Relaxed structures from a DFT study of the midpoint of the slip by 1/3[1-100] on (0001) in a random hcp Ru0.833Rh0.167 alloy

They can include metastable forms and reference structures, such as a clean host or a free molecule. Learned potentials proposed many of the starting structures, and made any amorphous part.

The alloy (Rh12Ru60), relaxed in r2SCAN with the slip held at 50% of its length:
72
Lattice="8.1124 -4.6837 0 0 9.3674 0 -0.676 -0.3903 12.9216" pbc="T T T"
Rh 0.682 0.399 1.225
Rh 7.421 2.72 1.229
Ru 2.053 2.758 1.237
Ru 3.374 5.095 1.23
Ru 6.069 5.07 1.244
Ru 2.046 7.417 1.24
Ru 7.432 -1.952 1.253
Ru 4.732 -1.944 1.26
Ru 3.399 0.392 1.263
Ru 6.081 0.366 1.261
Ru 4.717 2.723 1.263
Ru 0.668 5.06 1.255
Rh 3.375 3.517 3.347
Ru 2.011 5.862 3.342
Ru 7.446 -3.517 3.358
Ru 3.377 -1.169 3.36
Ru 6.089 -1.17 3.355
Ru 2.023 1.171 3.353
Ru 4.741 1.163 3.351
Ru 7.433 1.165 3.36
Ru 0.674 3.507 3.357
Ru 6.096 3.512 3.357
Rh 4.732 5.865 3.357
Ru 0.674 8.196 3.368
Ru 7.435 -1.954 5.477
Ru 4.74 -1.936 5.502
Ru 0.677 0.384 5.481
Ru 3.376 0.386 5.455
Ru 6.098 0.378 5.476
Ru 2.014 2.72 5.492
Rh 4.74 2.729 5.489
Ru 7.446 2.731 5.487
Ru 0.666 5.071 5.479
Rh 3.366 5.089 5.513
Ru 6.096 5.082 5.493
Ru 2.019 7.421 5.475
Ru 7.425 -3.514 7.622
Ru 3.378 -1.177 7.623
Ru 6.095 -1.176 7.636
Rh 2.026 1.167 7.623
Rh 4.745 1.166 7.637
Ru 7.441 1.165 7.638
Ru 0.676 3.514 7.635
Ru 6.084 3.526 7.645
Ru 2.021 5.859 7.634
Ru 4.734 5.858 7.647
Ru 0.667 8.184 7.616
Ru 3.377 3.533 7.66
Ru 7.438 -1.951 9.759
Ru 4.743 -1.947 9.755
Rh 0.672 0.387 9.772
Ru 3.395 0.403 9.773
Ru 6.085 0.383 9.768
Ru 2.04 2.731 9.776
Ru 4.729 2.734 9.768
Ru 7.426 2.728 9.756
Ru 0.679 5.067 9.759
Ru 3.376 5.082 9.773
Ru 6.081 5.083 9.764
Rh 2.022 7.412 9.761
Ru 7.456 1.16 11.845
Ru 7.424 -3.499 11.866
Rh 3.379 -1.185 11.9
Ru 6.11 -1.178 11.862
Ru 2.002 1.172 11.889
Rh 4.75 1.187 11.902
Ru 0.675 3.513 11.854
Ru 3.378 3.528 11.87
Ru 6.086 3.543 11.856
Ru 2.015 5.822 11.887
Ru 4.747 5.85 11.862
Ru 0.65 8.181 11.888

The alloy (Rh12Ru60), relaxed in r2SCAN with the slip held at 50% of its length:
72
Lattice="8.1124 -4.6837 0 0 9.3674 0 0 -0.7806 12.9218" pbc="T T T"
Ru 6.731 -3.881 1.064
Ru 2.702 -1.583 1.097
Ru 5.43 -1.561 1.078
Ru 8.093 -1.558 1.065
Rh 1.36 0.806 1.087
Ru 4.048 0.771 1.119
Ru 6.782 0.76 1.08
Ru 2.723 3.141 1.054
Ru 5.402 3.132 1.085
Rh 8.106 3.125 1.094
Ru 1.355 5.437 1.078
Ru 4.055 5.461 1.055
Rh 4.029 3.111 3.345
Ru 4.06 -1.535 3.387
Ru 6.759 -1.546 3.379
Ru 0.007 0.768 3.383
Ru 2.694 0.762 3.391
Ru 5.427 0.783 3.375
Ru 8.105 0.773 3.384
Ru 1.349 3.114 3.379
Ru 6.793 3.112 3.391
Ru 2.675 5.488 3.356
Rh 5.419 5.471 3.355
Ru 1.352 7.8 3.387
Ru 5.415 -2.333 5.495
Ru 8.109 -2.347 5.476
Ru 1.346 -0.006 5.482
Ru 4.062 0.004 5.467
Ru 6.767 -0.008 5.48
Ru 2.694 2.33 5.485
Rh 5.415 2.343 5.49
Ru 1.354 4.682 5.477
Rh 4.045 4.701 5.5
Ru 6.761 4.689 5.481
Ru 0.005 7.021 5.496
Ru 2.701 7.027 5.472
Ru 8.097 -3.903 7.6
Ru 4.056 -1.57 7.605
Ru 6.77 -1.567 7.61
Rh 2.697 0.776 7.608
Rh 5.422 0.776 7.631
Ru 1.348 3.125 7.606
Ru 4.052 3.142 7.64
Ru 6.765 3.138 7.633
Ru 0.011 5.458 7.606
Ru 2.7 5.463 7.619
Ru 5.409 5.469 7.627
Ru 1.342 7.796 7.588
Rh 2.701 7.016 9.746
Ru 5.419 -2.339 9.757
Rh 1.343 0.005 9.77
Ru 4.075 0.01 9.76
Ru 6.772 -0.006 9.772
Ru 0 2.345 9.761
Ru 5.409 2.35 9.754
Ru 8.101 2.335 9.77
Ru 2.713 2.35 9.772
Ru 1.347 4.674 9.762
Ru 4.052 4.682 9.774
Ru 6.755 4.69 9.758
Ru 8.102 -3.907 11.894
Rh 4.047 -1.563 11.904
Ru 6.769 -1.566 11.89
Ru 2.705 0.782 11.891
Rh 5.42 0.789 11.906
Ru 1.351 3.116 11.887
Ru 4.06 3.131 11.886
Ru 6.758 3.133 11.894
Ru 0.007 5.457 11.885
Ru 2.693 5.457 11.914
Ru 5.409 5.466 11.883
Ru 1.353 7.801 11.893

The alloy (Rh12Ru60), relaxed in r2SCAN with the slip held at 50% of its length:
72
Lattice="8.1124 -4.6837 0 0 9.3674 0 0.676 -0.3903 12.9202" pbc="T T T"
Ru 6.748 -3.896 1.107
Ru 5.411 -1.559 1.103
Ru 8.106 -1.562 1.1
Rh 1.358 0.781 1.092
Ru 4.062 0.787 1.124
Ru 6.762 0.775 1.109
Ru 2.712 3.122 1.087
Ru 5.404 3.138 1.107
Rh 8.108 3.112 1.096
Ru 1.352 5.453 1.097
Ru 4.056 5.467 1.081
Ru 2.707 7.801 1.107
Rh 5.404 -3.099 3.216
Ru 8.134 -3.122 3.214
Ru 1.35 -0.78 3.228
Ru 4.052 -0.769 3.206
Ru 6.769 -0.77 3.198
Ru 8.115 1.536 3.207
Ru 2.702 1.557 3.209
Ru 5.413 1.552 3.198
Ru 1.339 3.897 3.192
Rh 4.028 3.899 3.221
Ru 6.788 3.888 3.224
Ru 2.688 6.261 3.198
Ru 7.448 -4.271 5.507
Ru 6.103 -1.934 5.524
Ru 2.02 0.374 5.497
Ru 4.721 0.37 5.483
Ru 7.438 0.381 5.501
Ru 0.671 2.735 5.517
Ru 3.368 2.724 5.499
Rh 6.102 2.73 5.483
Ru 2.01 5.076 5.506
Rh 4.734 5.076 5.506
Ru 0.692 7.423 5.518
Ru 3.367 7.417 5.509
Ru 6.085 -3.51 7.621
Ru 4.731 -1.179 7.605
Ru 7.445 -1.171 7.614
Ru 0.669 1.169 7.602
Rh 3.375 1.17 7.606
Rh 6.092 1.171 7.62
Ru 2.031 3.516 7.607
Ru 4.732 3.522 7.632
Ru 7.433 3.526 7.624
Ru 0.677 5.845 7.616
Ru 3.376 5.85 7.604
Ru 2.022 8.193 7.596
Ru 7.431 -4.287 9.74
Ru 6.097 -1.949 9.732
Ru 0.674 2.736 9.738
Ru 6.085 2.742 9.741
Ru 2.027 5.068 9.737
Ru 4.728 5.071 9.745
Ru 0.66 7.407 9.737
Rh 3.379 7.404 9.734
Rh 2.02 0.396 9.754
Ru 4.751 0.397 9.753
Ru 7.443 0.382 9.751
Ru 3.392 2.746 9.751
Rh 4.73 -1.173 11.899
Ru 7.452 -1.18 11.894
Ru 0.661 1.168 11.895
Ru 3.375 1.177 11.88
Rh 6.097 1.187 11.897
Ru 2.029 3.507 11.89
Ru 4.731 3.525 11.894
Ru 7.436 3.528 11.881
Ru 0.687 5.842 11.881
Ru 3.374 5.842 11.908
Ru 6.087 5.852 11.885
Ru 2.016 8.187 11.889

The alloy (Rh12Ru60), relaxed in r2SCAN with the slip held at 50% of its length:
72
Lattice="8.1124 -4.6837 0 0 9.3674 0 -0.676 0.3903 12.9219" pbc="T T T"
Ru 6.75 -3.894 1.083
Ru 5.412 -1.556 1.091
Rh 1.36 0.787 1.1
Ru 4.062 0.785 1.129
Ru 6.76 0.766 1.108
Ru -0.006 3.128 1.107
Ru 2.713 3.13 1.081
Ru 5.406 3.131 1.092
Ru 1.352 5.453 1.109
Ru 4.049 5.464 1.071
Rh -0.006 7.793 1.092
Ru 2.71 7.797 1.111
Rh 5.402 -3.111 3.218
Ru 4.057 -0.781 3.237
Ru 6.762 -0.778 3.231
Ru 0.01 1.558 3.236
Ru 2.705 1.563 3.238
Ru 5.419 1.554 3.214
Ru 1.357 3.895 3.237
Rh 4.047 3.906 3.214
Ru 6.77 3.903 3.23
Ru -0.009 6.239 3.233
Ru 2.694 6.25 3.222
Ru 1.342 8.586 3.245
Ru 6.78 -3.886 5.327
Ru 1.358 0.772 5.328
Ru 4.055 0.762 5.324
Ru 6.766 0.767 5.334
Ru -0.002 3.125 5.322
Rh 5.423 3.112 5.338
Ru 1.336 5.473 5.329
Ru 0.005 7.813 5.334
Ru 2.681 7.813 5.319
Ru 5.419 -1.538 5.356
Ru 2.683 3.097 5.356
Rh 4.058 5.476 5.373
Ru 7.425 -2.738 7.633
Ru 3.389 -0.402 7.614
Ru 6.105 -0.406 7.642
Ru 7.451 1.933 7.644
Rh 2.01 1.968 7.619
Rh 4.734 1.952 7.62
Ru 0.675 4.304 7.647
Ru 3.377 4.328 7.645
Ru 6.085 4.317 7.639
Ru 2.023 6.626 7.626
Ru 0.664 8.952 7.615
Ru 4.73 -2.731 7.659
Ru 6.082 -3.506 9.738
Ru 4.741 -1.161 9.73
Ru 7.44 -1.173 9.745
Ru 3.394 1.173 9.735
Ru 6.087 1.167 9.738
Ru 4.731 3.52 9.735
Ru 7.419 3.508 9.732
Ru 0.679 5.848 9.745
Ru 3.375 5.857 9.75
Rh 2.03 8.191 9.734
Rh 0.671 1.166 9.756
Ru 2.038 3.521 9.753
Ru 4.735 -2.73 11.864
Ru 7.429 -2.734 11.883
Rh 3.378 -0.391 11.889
Ru 6.102 -0.396 11.865
Ru 7.444 1.938 11.854
Ru 2.021 1.957 11.869
Rh 4.743 1.961 11.876
Ru 0.677 4.289 11.875
Ru 3.377 4.303 11.865
Ru 6.084 4.302 11.862
Ru 2.019 6.627 11.88
Ru 0.663 8.969 11.878

The alloy (Rh12Ru60), relaxed in r2SCAN with the slip held at 50% of its length:
72
Lattice="8.1124 -4.6837 0 0 9.3674 0 0 0.7806 12.9212" pbc="T T T"
Ru 5.409 -1.557 1.076
Ru 8.105 -1.558 1.079
Rh 1.355 0.788 1.079
Ru 4.061 0.785 1.116
Ru 6.764 0.768 1.084
Ru 2.709 3.125 1.061
Ru 5.408 3.134 1.079
Ru 1.353 5.452 1.077
Ru 4.048 5.467 1.052
Ru 6.748 5.473 1.064
Rh 0.001 7.797 1.081
Ru 2.712 7.796 1.087
Ru 4.053 -0.773 3.226
Ru 6.771 -0.774 3.23
Ru 0.009 1.559 3.239
Ru 2.697 1.557 3.239
Ru 5.419 1.554 3.213
Ru 8.109 1.552 3.237
Ru 1.353 3.896 3.237
Rh 4.046 3.895 3.201
Ru 6.771 3.901 3.229
Ru 2.683 6.258 3.219
Rh 5.41 6.258 3.212
Ru 1.347 8.586 3.252
Ru 4.058 0.784 5.341
Ru 2.697 7.813 5.346
Ru 5.416 -1.55 5.361
Ru 1.348 0.775 5.354
Ru 6.77 0.772 5.351
Ru 0.001 3.119 5.357
Ru 2.702 3.109 5.379
Rh 5.408 3.125 5.359
Ru 1.347 5.461 5.356
Rh 4.047 5.476 5.367
Ru 6.765 5.47 5.362
Ru 0.003 7.8 5.366
Ru 8.088 -3.132 7.447
Ru 4.058 -0.803 7.433
Ru 6.769 -0.796 7.458
Rh 2.705 1.538 7.481
Rh 5.426 1.553 7.482
Ru 1.343 3.911 7.468
Ru 6.783 3.926 7.473
Ru 4.037 3.953 7.506
Ru 0.007 6.236 7.461
Ru 2.686 6.26 7.458
Ru 5.424 6.259 7.457
Ru 1.343 8.566 7.464
Rh 2.703 -0.785 9.735
Ru 5.433 -0.772 9.747
Ru 6.739 -3.12 9.759
Ru 8.096 -0.769 9.781
Rh 1.338 1.587 9.757
Ru 4.068 1.589 9.768
Ru 6.787 1.562 9.776
Ru 2.718 3.906 9.772
Ru 5.411 3.891 9.76
Ru 8.096 3.897 9.762
Ru 1.353 6.221 9.763
Ru 4.058 6.222 9.76
Ru 5.401 -2.338 11.855
Ru 8.103 -2.347 11.873
Ru 1.346 -0.002 11.867
Rh 4.052 -0.001 11.872
Ru 6.768 -0.003 11.87
Ru 2.702 2.342 11.867
Rh 5.419 2.349 11.885
Ru 1.351 4.676 11.88
Ru 4.057 4.69 11.867
Ru 6.764 4.693 11.865
Ru 0.011 7.02 11.857
Ru 2.7 7.017 11.87

The alloy (Rh12Ru60), relaxed in r2SCAN with the slip held at 50% of its length:
72
Lattice="8.1124 -4.6837 0 0 9.3674 0 0.676 0.3903 12.9213" pbc="T T T"
Ru 4.054 5.464 1.049
Ru 5.414 -1.558 1.074
Ru 8.11 -1.556 1.082
Rh 1.355 0.779 1.075
Ru 4.055 0.787 1.097
Ru 6.757 0.771 1.077
Ru 2.714 3.116 1.06
Ru 5.404 3.131 1.071
Rh 8.109 3.111 1.082
Ru 1.35 5.459 1.088
Ru 6.75 5.475 1.071
Ru 2.713 7.806 1.085
Ru 8.121 -3.124 3.212
Ru 4.055 -0.774 3.208
Ru 6.768 -0.776 3.206
Ru 2.699 1.554 3.219
Ru 5.417 1.551 3.194
Ru 8.105 1.552 3.219
Ru 1.351 3.9 3.205
Rh 4.047 3.899 3.189
Ru 6.771 3.902 3.213
Ru 2.686 6.258 3.189
Rh 5.409 6.259 3.205
Ru 1.351 8.584 3.234
Ru 1.351 0.775 5.343
Ru 4.055 0.777 5.33
Ru 6.773 0.768 5.348
Rh 5.416 3.119 5.349
Ru 8.107 -1.565 5.357
Ru 5.412 -1.545 5.375
Ru 2.69 3.109 5.358
Ru 8.124 3.122 5.36
Ru 1.346 5.459 5.358
Rh 4.046 5.481 5.365
Ru 6.771 5.476 5.365
Ru 2.696 7.81 5.358
Ru 8.11 -3.125 7.479
Ru 4.045 -0.785 7.48
Ru 6.766 -0.783 7.489
Rh 2.706 1.555 7.492
Rh 5.42 1.558 7.483
Ru 8.118 1.557 7.485
Ru 1.346 3.9 7.481
Ru 4.052 3.922 7.507
Ru 6.761 3.913 7.488
Ru 2.701 6.242 7.487
Ru 5.409 6.249 7.496
Ru 1.348 8.585 7.476
Ru 5.417 -1.555 9.579
Ru 8.097 -1.565 9.584
Rh 1.348 0.792 9.625
Ru 4.111 0.786 9.619
Ru 6.78 0.761 9.585
Ru 5.395 3.142 9.575
Ru 8.086 3.118 9.581
Ru 2.706 3.168 9.605
Ru 1.343 5.447 9.589
Ru 6.754 5.449 9.584
Ru 4.066 5.459 9.595
Rh 2.696 7.793 9.611
Ru 6.092 -2.744 11.884
Ru 2.022 -0.418 11.896
Rh 4.731 -0.396 11.879
Ru 7.459 -0.397 11.891
Ru 3.338 1.945 11.858
Ru 0.661 1.977 11.908
Rh 6.095 1.967 11.876
Ru 2.039 4.3 11.908
Ru 4.732 4.294 11.882
Ru 7.44 4.324 11.894
Ru 0.694 6.618 11.888
Ru 3.371 6.624 11.913

The alloy (Rh12Ru60), relaxed in r2SCAN with the slip held at 50% of its length:
72
Lattice="8.1123 -4.6836 0 0 9.3673 0 -0.676 -0.3903 12.9226" pbc="T T T"
Ru 4.773 -1.956 1.239
Ru 3.388 0.434 1.219
Ru 4.742 2.731 1.244
Rh 3.376 5.058 1.237
Ru 6.102 5.08 1.248
Rh 2.01 7.428 1.208
Ru 7.44 -1.96 1.27
Ru 0.666 0.396 1.267
Ru 6.088 0.389 1.266
Ru 2.012 2.723 1.259
Ru 7.42 2.735 1.259
Ru 0.66 5.052 1.251
Rh 3.375 -1.178 3.339
Ru 4.738 5.855 3.343
Ru 7.435 -3.514 3.36
Ru 6.097 -1.175 3.351
Ru 2.023 1.168 3.354
Rh 4.736 1.177 3.357
Ru 7.443 1.169 3.36
Ru 0.677 3.511 3.36
Ru 3.382 3.51 3.36
Ru 6.084 3.521 3.355
Ru 2.021 5.856 3.361
Ru 0.667 8.195 3.352
Rh 4.74 -1.95 5.497
Ru 7.445 -1.949 5.485
Ru 0.668 0.394 5.485
Ru 3.381 0.403 5.514
Ru 6.093 0.395 5.49
Ru 2.026 2.727 5.474
Ru 4.74 2.736 5.484
Ru 7.427 2.734 5.48
Ru 0.674 5.063 5.48
Ru 3.384 5.06 5.457
Ru 6.083 5.073 5.487
Rh 2.013 7.419 5.494
Ru 7.436 -3.512 7.629
Ru 6.087 -1.17 7.645
Ru 2.025 1.163 7.606
Ru 4.742 1.171 7.636
Ru 7.427 1.166 7.633
Ru 0.659 3.503 7.628
Rh 3.391 3.51 7.619
Ru 6.092 3.514 7.641
Rh 2.026 5.856 7.648
Ru 4.74 5.86 7.648
Ru 0.662 8.199 7.633
Ru 3.383 -1.164 7.656
Ru 4.734 -1.952 9.753
Ru 7.426 -1.95 9.761
Rh 0.671 0.385 9.767
Ru 3.389 0.389 9.757
Ru 6.084 0.39 9.756
Rh 2.033 2.736 9.761
Ru 4.739 2.733 9.774
Ru 7.434 2.729 9.763
Ru 0.669 5.073 9.771
Ru 3.388 5.076 9.784
Ru 6.078 5.079 9.765
Ru 2.021 7.42 9.768
Ru 2.023 5.846 11.844
Ru 7.434 -3.511 11.88
Rh 3.37 -1.174 11.888
Rh 6.102 -1.163 11.898
Ru 2.026 1.164 11.896
Ru 4.741 1.19 11.861
Ru 7.444 1.182 11.861
Ru 0.686 3.527 11.868
Ru 3.386 3.504 11.876
Ru 6.088 3.508 11.853
Ru 4.723 5.833 11.884
Ru 0.652 8.191 11.871

The alloy (Rh12Ru60), relaxed in r2SCAN with the slip held at 50% of its length:
72
Lattice="8.1123 -4.6836 0 0 9.3673 0 0 -0.7806 12.9221" pbc="T T T"
Ru 6.774 -3.9 1.072
Rh 2.682 -1.536 1.096
Ru 5.433 -1.541 1.105
Ru 1.334 0.793 1.063
Ru 4.059 0.795 1.063
Ru 6.763 0.791 1.064
Ru 0.011 3.124 1.078
Ru 2.699 3.096 1.083
Ru 5.419 3.095 1.08
Ru 8.102 3.121 1.08
Ru 1.342 5.449 1.072
Rh 4.059 5.456 1.106
Rh 4.055 -1.582 3.34
Ru 6.793 -1.579 3.366
Ru 0.007 0.774 3.398
Ru 2.685 0.798 3.368
Rh 5.414 0.789 3.363
Ru 1.344 3.121 3.383
Ru 6.764 3.15 3.383
Ru 4.059 3.15 3.369
Ru 2.687 5.449 3.385
Ru 0.008 5.458 3.384
Ru 5.425 5.451 3.396
Ru 1.325 7.799 3.368
Rh 5.414 -2.333 5.495
Ru 1.35 -0.002 5.474
Ru 4.054 0.011 5.495
Ru 6.764 -0.001 5.484
Ru 0.005 2.343 5.492
Ru 2.709 2.342 5.468
Ru 5.413 2.347 5.478
Ru 8.103 2.341 5.48
Ru 1.352 4.673 5.478
Ru 4.057 4.674 5.468
Ru 6.763 4.68 5.494
Rh 2.69 7.029 5.491
Ru 4.054 -1.551 7.639
Ru 6.765 -1.558 7.624
Ru 0.004 0.781 7.603
Ru 2.704 0.774 7.588
Ru 5.415 0.784 7.609
Ru 8.102 0.775 7.61
Ru 1.338 3.113 7.604
Rh 4.068 3.115 7.605
Ru 6.769 3.122 7.615
Rh 2.699 5.463 7.632
Ru 5.416 5.467 7.631
Ru 1.338 7.811 7.613
Ru 5.411 -2.345 9.735
Ru 4.068 0.001 9.749
Ru 6.766 0.006 9.748
Ru 8.102 -2.335 9.757
Rh 1.347 -0.008 9.757
Rh 2.709 2.349 9.767
Ru 5.419 2.341 9.78
Ru 8.106 2.336 9.767
Ru 1.345 4.685 9.779
Ru 4.063 4.689 9.789
Ru 6.747 4.686 9.772
Ru 2.696 7.021 9.762
Rh 4.054 -1.566 11.877
Rh 6.764 -1.56 11.89
Ru 0.005 0.778 11.895
Ru 2.704 0.783 11.91
Ru 5.412 0.794 11.883
Ru 8.11 0.787 11.896
Ru 1.362 3.116 11.9
Ru 4.063 3.121 11.908
Ru 6.759 3.12 11.894
Ru 2.7 5.457 11.882
Ru 5.406 5.465 11.904
Ru 1.337 7.802 11.894

The alloy (Rh12Ru60), relaxed in r2SCAN with the slip held at 50% of its length:
72
Lattice="8.1123 -4.6836 0 0 9.3673 0 0.676 -0.3903 12.9217" pbc="T T T"
Ru 6.767 -3.896 1.102
Ru 8.115 -1.568 1.105
Ru 5.414 -1.548 1.122
Ru 1.348 0.773 1.098
Ru 4.062 0.786 1.091
Ru 6.761 0.782 1.111
Ru 2.707 3.12 1.092
Ru 5.414 3.123 1.095
Ru 8.102 3.125 1.105
Ru 1.345 5.46 1.091
Rh 4.06 5.463 1.105
Rh 2.695 7.805 1.098
Ru 5.43 -3.117 3.214
Ru 8.119 -3.131 3.198
Rh 4.034 -0.764 3.232
Ru 6.788 -0.801 3.205
Ru 2.691 1.591 3.195
Rh 5.414 1.579 3.222
Ru 8.132 1.556 3.2
Ru 1.348 3.905 3.184
Ru 4.042 3.897 3.211
Ru 6.767 3.918 3.2
Ru 2.688 6.208 3.217
Ru 1.338 8.571 3.22
Rh 6.103 -1.96 5.491
Rh 3.375 -1.948 5.49
Ru 2.012 0.413 5.496
Ru 4.744 0.397 5.525
Ru 7.435 0.408 5.501
Ru 0.694 2.739 5.516
Ru 3.38 2.708 5.497
Ru 6.094 2.743 5.518
Ru 2.009 5.047 5.493
Ru 4.742 5.069 5.481
Ru 7.438 5.066 5.532
Ru 0.649 7.422 5.511
Ru 6.084 -3.508 7.628
Ru 4.733 -1.171 7.63
Ru 7.437 -1.163 7.618
Ru 0.678 1.173 7.607
Ru 3.377 1.161 7.589
Ru 6.095 1.174 7.616
Ru 2.023 3.501 7.606
Rh 4.739 3.511 7.61
Ru 7.444 3.51 7.619
Ru 0.67 5.851 7.607
Rh 3.375 5.858 7.615
Ru 2.017 8.199 7.601
Ru 6.087 -1.95 9.724
Rh 2.025 0.381 9.74
Ru 4.746 0.388 9.727
Ru 7.439 0.394 9.732
Ru 0.663 2.741 9.729
Ru 2.017 5.075 9.749
Ru 7.426 5.078 9.745
Ru 0.672 7.412 9.741
Ru 3.371 7.414 9.744
Rh 3.384 2.733 9.752
Ru 6.098 2.731 9.756
Ru 4.738 5.08 9.774
Ru 6.089 -3.515 11.892
Rh 4.723 -1.17 11.878
Rh 7.444 -1.17 11.894
Ru 0.684 1.164 11.899
Ru 3.379 1.174 11.913
Ru 6.088 1.189 11.891
Ru 2.032 3.507 11.903
Ru 4.74 3.512 11.895
Ru 7.439 3.51 11.893
Ru 3.375 5.846 11.857
Ru 0.671 5.857 11.895
Ru 2.011 8.193 11.891

The alloy (Rh12Ru60), relaxed in r2SCAN with the slip held at 50% of its length:
72
Lattice="8.1123 -4.6836 0 0 9.3673 0 -0.676 0.3903 12.9214" pbc="T T T"
Ru 6.767 -3.898 1.094
Ru 5.427 -1.557 1.105
Ru 1.343 0.781 1.106
Ru 4.06 0.792 1.075
Ru 6.767 0.787 1.096
Ru 0.006 3.121 1.106
Ru 2.704 3.115 1.105
Ru 5.414 3.12 1.093
Ru 1.34 5.456 1.102
Rh 4.057 5.46 1.097
Ru -0.012 7.809 1.108
Rh 2.691 7.808 1.092
Rh 4.046 -0.777 3.221
Ru 6.779 -0.782 3.22
Ru -0.004 1.564 3.226
Ru 2.699 1.558 3.232
Rh 5.409 1.564 3.228
Ru 1.354 3.9 3.231
Ru 4.06 3.905 3.231
Ru 6.759 3.908 3.226
Ru 0.008 6.243 3.233
Ru 2.703 6.239 3.246
Ru 5.412 6.239 3.225
Ru 1.34 8.585 3.236
Ru 1.335 0.792 5.327
Ru 6.765 0.785 5.338
Ru 0.014 3.124 5.327
Ru 2.701 3.115 5.314
Ru 5.417 3.13 5.344
Ru 1.35 5.443 5.33
Ru 4.062 5.433 5.322
Ru 6.758 5.462 5.326
Ru -0.013 7.823 5.33
Rh 5.43 -1.561 5.35
Ru 4.05 0.812 5.372
Rh 2.694 7.795 5.364
Ru 4.749 -2.723 7.637
Ru 7.442 -2.736 7.638
Ru 3.388 -0.379 7.642
Ru 6.083 -0.387 7.645
Ru 2.027 1.938 7.607
Ru 4.753 1.944 7.643
Ru 7.432 1.948 7.645
Ru 0.654 4.28 7.643
Rh 3.382 4.301 7.605
Ru 6.093 4.284 7.64
Rh 2.01 6.65 7.635
Ru 0.658 8.978 7.621
Ru 4.73 -1.172 9.723
Ru 7.425 -1.166 9.731
Rh 0.678 1.165 9.748
Ru 3.388 1.173 9.724
Ru 6.089 1.172 9.736
Ru 4.739 3.517 9.746
Ru 7.436 3.512 9.743
Ru 6.075 5.858 9.737
Ru 2.02 8.198 9.745
Rh 2.034 3.512 9.75
Ru 0.669 5.85 9.754
Ru 3.384 5.857 9.752
Ru 7.438 -2.738 11.881
Rh 3.374 -0.392 11.862
Rh 6.094 -0.39 11.869
Ru 2.031 1.956 11.902
Ru 4.737 1.971 11.867
Ru 7.436 1.958 11.875
Ru 0.682 4.289 11.889
Ru 3.384 4.294 11.871
Ru 6.086 4.293 11.863
Ru 2.021 6.623 11.851
Ru 4.734 6.625 11.861
Ru 0.658 8.976 11.869

The alloy (Rh12Ru60), relaxed in r2SCAN with the slip held at 50% of its length:
72
Lattice="8.1123 -4.6836 0 0 9.3673 0 0 0.7806 12.9211" pbc="T T T"
Ru 5.428 -1.557 1.098
Ru 1.348 0.785 1.074
Ru 4.057 0.796 1.068
Ru 6.76 0.79 1.082
Ru 0.011 3.12 1.086
Ru 2.704 3.112 1.081
Ru 5.415 3.118 1.066
Ru 8.102 3.126 1.079
Ru 1.341 5.452 1.08
Rh 4.058 5.458 1.078
Ru 6.769 5.47 1.074
Rh 2.686 7.808 1.076
Ru 8.11 -3.124 3.229
Rh 4.045 -0.783 3.205
Ru 6.786 -0.786 3.221
Ru 2.694 1.568 3.231
Rh 5.414 1.57 3.227
Ru 1.355 3.9 3.227
Ru 4.054 3.908 3.235
Ru 6.765 3.912 3.228
Ru 0.008 6.241 3.233
Ru 2.697 6.232 3.238
Ru 5.415 6.235 3.222
Ru 1.334 8.59 3.232
Ru 1.344 0.781 5.348
Ru 2.703 3.123 5.342
Ru 4.059 5.457 5.341
Rh 5.407 -1.554 5.359
Ru 4.058 0.792 5.379
Ru 6.766 0.782 5.359
Ru 0.01 3.12 5.357
Ru 5.416 3.128 5.362
Ru 8.108 3.123 5.358
Ru 1.353 5.449 5.362
Ru 6.759 5.46 5.358
Rh 2.691 7.811 5.367
Ru 0.008 1.55 7.439
Ru 2.696 1.554 7.439
Ru 4.068 -0.751 7.5
Ru 6.772 -0.786 7.464
Ru 5.427 1.562 7.451
Ru 8.093 1.55 7.456
Ru 1.325 3.88 7.462
Rh 4.068 3.88 7.468
Ru 6.772 3.908 7.461
Rh 2.7 6.247 7.504
Ru 5.418 6.26 7.47
Ru 1.325 8.61 7.482
Ru 2.683 -0.809 9.741
Ru 5.42 -0.783 9.741
Ru 4.073 1.543 9.737
Rh 1.346 1.564 9.748
Ru 6.745 -3.123 9.768
Ru 8.097 -0.757 9.75
Ru 6.763 1.568 9.773
Rh 2.708 3.922 9.757
Ru 5.421 3.911 9.774
Ru 8.11 3.882 9.769
Ru 1.339 6.255 9.794
Ru 4.075 6.251 9.782
Ru 5.41 -2.344 11.862
Ru 1.34 -0.002 11.864
Rh 4.046 -0.004 11.858
Rh 6.768 0 11.882
Ru 0.006 2.342 11.872
Ru 2.709 2.344 11.884
Ru 8.107 2.347 11.881
Ru 5.404 2.354 11.861
Ru 1.357 4.676 11.88
Ru 4.063 4.683 11.87
Ru 6.764 4.685 11.867
Ru 2.699 7.018 11.856
